Relaxed structures: RbNaZnS2

In RbNaZnS2, one Zn atom in 6 was replaced by Cu or Ag. All runs used one cell of 30 atoms, in which the atoms and the lattice relaxed.

RbNaZnS2 (C2/c), relaxed in r2SCAN+D4:
{"group": "C2/c", "cell": {"a": 8.06, "b": 11.652, "c": 6.405, "beta": 123.43}, "sites": [["Na", "4e", 0, 0.239, 0.25], ["Rb", "4e", 0, 0.1214, 0.75], ["S", "8f", 0.1832, 0.393, 0.6285], ["Zn", "4e", 0, 0.4961, 0.75]]}

Cu substituting for Zn in RbNaZnS2 (C2/c), 1 in 6, spin-polarized, relaxed in HSE06:
30
Lattice="0.4148 -5.9088 5.3741 0.4148 5.9088 5.3741 -11.7114 0 5.4429" pbc="T T T"
Rb -2.72 -1.444 4.048
Zn -6.738 0.028 4.032
Na -2.72 2.842 4.048
S -0.627 1.23 4.713
S -6.814 -1.328 6.024
S -2.567 4.666 6.077
Na -4.597 -2.832 6.741
Zn -0.518 -0.058 6.749
Rb -4.59 1.39 6.706
Na -0.429 3.077 6.729
Rb -0.436 -4.519 6.764
Cu -8.576 0.002 6.769
S -2.459 -1.243 7.392
S -10.338 -1.328 7.515
S -4.399 -4.679 8.757
S -8.603 1.329 8.751
S -0.368 1.253 8.774
Rb -6.482 -1.379 9.407
Zn -2.306 0.061 9.422
Na -6.38 2.791 9.371
Na -10.357 -3.117 9.542
Zn -10.414 0.028 9.506
Rb -10.255 4.53 9.506
S -4.243 1.253 10.07
S -8.135 -4.58 10.162
S -10.296 -1.252 11.539
Na -8.161 -2.78 12.143
Zn -4.093 -0.058 12.095
Rb -8.161 1.461 12.143
S -6.027 -1.252 12.747

Cu substituting for Zn in RbNaZnS2 (C2/c), 1 in 6, spin-polarized, relaxed in PBEsol:
30
Lattice="0.3857 -5.8447 5.3195 0.3857 5.8447 5.3195 -11.595 0 5.4413" pbc="T T T"
Rb -2.706 -1.427 4.02
Zn -6.67 0.01 4.004
Na -2.706 2.824 4.02
S -0.641 1.209 4.668
S -6.779 -1.297 5.993
S -2.549 4.636 6.038
Rb -0.421 -4.477 6.708
Na -4.583 -2.802 6.69
Cu -8.503 0.025 6.741
Zn -0.549 -0.049 6.693
Rb -4.605 1.368 6.652
Na -0.443 3.043 6.67
S -2.478 -1.208 7.321
S -10.228 -1.297 7.488
S -4.386 -4.636 8.692
S -0.399 1.231 8.703
S -8.544 1.291 8.714
Rb -6.471 -1.356 9.327
Zn -2.32 0.061 9.34
Na -6.349 2.764 9.3
Na -10.272 -3.081 9.5
Zn -10.337 0.01 9.478
Rb -10.151 4.488 9.474
S -4.242 1.231 9.976
S -8.077 -4.554 10.087
S -10.233 -1.239 11.497
Zn -4.091 -0.049 11.986
Na -8.118 -2.767 12.06
Rb -8.118 1.44 12.06
S -6.002 -1.239 12.623

Cu substituting for Zn in RbNaZnS2 (C2/c), 1 in 6, spin-polarized, relaxed in r2SCAN:
30
Lattice="0.4193 -5.9127 5.3706 0.4193 5.9127 5.3706 -11.527 0 5.4155" pbc="T T T"
Rb -2.672 -1.457 4.039
Zn -6.627 0.014 4.008
Na -2.672 2.857 4.039
S -0.613 1.235 4.721
S -6.7 -1.323 5.995
S -2.505 4.673 6.059
Na -4.52 -2.841 6.724
Cu -8.436 0.016 6.747
Zn -0.502 -0.048 6.745
Rb -4.529 1.402 6.686
Na -0.405 3.072 6.725
Rb -0.396 -4.511 6.763
S -2.42 -1.24 7.39
S -6.328 4.651 7.355
S -10.171 -1.323 7.499
S -4.312 -4.678 8.728
S -8.455 1.323 8.726
S -0.34 1.256 8.76
Na -6.268 2.802 9.35
Rb -6.369 -1.383 9.375
Zn -2.253 0.055 9.41
Na -10.184 -3.11 9.515
Zn -10.244 0.014 9.486
Rb -10.083 4.53 9.489
S -7.997 -4.59 10.138
S -4.166 1.256 10.06
S -10.124 -1.261 11.509
Na -8.016 -2.801 12.117
Zn -4.004 -0.048 12.074
Rb -8.016 1.452 12.117

Cu substituting for Zn in RbNaZnS2 (C2/c), 1 in 6, spin-polarized, relaxed in r2SCAN+D4:
30
Lattice="0.4156 -5.8772 5.3517 0.4156 5.8772 5.3517 -11.5054 0 5.4026" pbc="T T T"
Rb -2.669 -1.459 4.026
Zn -6.615 0.012 3.997
Na -2.669 2.839 4.026
S -0.614 1.233 4.699
S -6.688 -1.32 5.983
S -2.5 4.641 6.045
Rb -0.402 -4.47 6.74
Na -4.516 -2.82 6.703
Cu -8.421 0.017 6.728
Zn -0.506 -0.045 6.722
Rb -4.519 1.407 6.665
Na -0.405 3.057 6.702
S -6.317 4.618 7.326
S -2.421 -1.236 7.36
S -10.154 -1.32 7.473
S -4.307 -4.644 8.706
S -8.441 1.317 8.707
S -0.344 1.254 8.735
Rb -6.352 -1.385 9.345
Na -6.26 2.782 9.319
Zn -2.253 0.054 9.378
Na -10.167 -3.096 9.488
Zn -10.228 0.012 9.459
Rb -10.075 4.492 9.462
S -4.162 1.254 10.022
S -7.986 -4.56 10.1
S -10.11 -1.259 11.481
Zn -4 -0.045 12.034
Na -8.006 -2.782 12.079
Rb -8.006 1.453 12.079

Ag substituting for Zn in RbNaZnS2 (C2/c), 1 in 6, spin-polarized, relaxed in HSE06:
30
Lattice="0.3729 -5.9022 5.4066 0.3729 5.9022 5.4066 -11.8755 0 5.5825" pbc="T T T"
Zn -6.781 0.038 4.042
Rb -2.782 -1.459 4.099
Na -2.782 2.83 4.099
S -0.728 1.205 4.807
S -6.824 -1.332 6.019
S -2.659 4.637 6.135
Rb -4.624 1.383 6.735
Na -4.658 -2.86 6.787
Zn -0.592 -0.083 6.838
Na -0.534 3.042 6.817
Rb -0.568 -4.519 6.869
Ag -8.72 0.053 6.89
S -2.534 -1.265 7.469
S -10.617 -1.332 7.761
S -4.464 -4.697 8.797
S -0.458 1.223 8.879
S -8.904 1.454 9.015
Na -6.517 2.758 9.43
Rb -6.591 -1.374 9.491
Zn -2.41 0.039 9.506
Zn -10.66 0.038 9.738
Rb -10.476 4.529 9.696
Na -10.55 -3.145 9.757
S -4.362 1.223 10.132
S -8.163 -4.448 10.171
S -10.52 -1.253 11.758
Zn -4.228 -0.083 12.173
Na -8.347 -2.748 12.297
Rb -8.347 1.497 12.297
S -6.175 -1.253 12.836

Ag substituting for Zn in RbNaZnS2 (C2/c), 1 in 6, spin-polarized, relaxed in PBEsol:
30
Lattice="0.3505 -5.8262 5.35 0.3505 5.8262 5.35 -11.7842 0 5.5662" pbc="T T T"
Zn -6.732 0.025 4.016
Rb -2.771 -1.445 4.067
Na -2.771 2.8 4.067
S -0.734 1.182 4.752
S -6.785 -1.301 5.986
S -2.65 4.591 6.093
Na -4.645 -2.822 6.732
Rb -4.629 1.365 6.679
Rb -0.562 -4.461 6.804
Zn -0.612 -0.074 6.774
Ag -8.663 0.064 6.85
Na -0.546 3.004 6.751
S -2.541 -1.235 7.39
S -10.541 -1.301 7.713
S -4.457 -4.644 8.731
S -0.486 1.199 8.802
S -8.85 1.419 8.972
Rb -6.582 -1.35 9.407
Zn -2.42 0.036 9.417
Na -6.488 2.72 9.35
Rb -10.394 4.476 9.642
Na -10.487 -3.106 9.699
Zn -10.594 0.025 9.684
S -4.355 1.199 10.031
S -8.125 -4.407 10.078
S -10.468 -1.234 11.694
Zn -4.228 -0.074 12.06
Na -8.312 -2.724 12.2
Rb -8.312 1.482 12.2
S -6.156 -1.234 12.705

Ag substituting for Zn in RbNaZnS2 (C2/c), 1 in 6, spin-polarized, relaxed in r2SCAN:
30
Lattice="0.3765 -5.8965 5.4028 0.3765 5.8965 5.4028 -11.7221 0 5.5599" pbc="T T T"
Zn -6.69 0.028 4.022
Rb -2.742 -1.474 4.091
Na -2.742 2.836 4.091
S -0.717 1.206 4.815
S -6.713 -1.327 5.99
S -2.614 4.63 6.12
Rb -4.555 1.399 6.715
Na -4.591 -2.863 6.772
Zn -0.575 -0.075 6.835
Na -0.517 3.033 6.814
Rb -0.553 -4.497 6.871
Ag -8.603 0.062 6.871
S -2.494 -1.266 7.466
S -10.494 -1.327 7.753
S -4.391 -4.69 8.771
S -0.439 1.224 8.868
S -8.78 1.451 9.009
Na -6.419 2.76 9.407
Rb -6.503 -1.368 9.459
Zn -2.366 0.029 9.494
Na -10.412 -3.137 9.738
Zn -10.517 0.028 9.721
Rb -10.327 4.528 9.686
S -8.05 -4.446 10.137
S -4.292 1.224 10.12
S -10.375 -1.258 11.734
Zn -4.157 -0.075 12.153
Na -8.227 -2.766 12.274
Rb -8.227 1.494 12.274
S -6.079 -1.258 12.815

Ag substituting for Zn in RbNaZnS2 (C2/c), 1 in 6, spin-polarized, relaxed in r2SCAN+D4:
30
Lattice="0.3727 -5.862 5.3839 0.3727 5.862 5.3839 -11.6993 0 5.5472" pbc="T T T"
Zn -6.678 0.024 4.011
Rb -2.738 -1.477 4.079
Na -2.738 2.818 4.079
S -0.717 1.205 4.793
S -6.701 -1.325 5.978
S -2.609 4.601 6.105
Na -4.585 -2.843 6.75
Rb -4.553 1.406 6.695
Rb -0.551 -4.456 6.847
Zn -0.579 -0.072 6.812
Na -0.519 3.019 6.792
Ag -8.588 0.061 6.852
S -2.496 -1.261 7.436
S -10.475 -1.325 7.727
S -4.388 -4.657 8.748
S -0.443 1.223 8.843
S -8.764 1.444 8.987
Rb -6.483 -1.369 9.426
Na -6.412 2.739 9.376
Zn -2.366 0.03 9.463
Na -10.392 -3.123 9.712
Zn -10.499 0.024 9.694
Rb -10.321 4.493 9.663
S -8.04 -4.418 10.101
S -4.289 1.223 10.082
S -10.36 -1.258 11.706
Zn -4.153 -0.072 12.113
Na -8.215 -2.75 12.236
Rb -8.215 1.493 12.236
S -6.071 -1.258 12.766
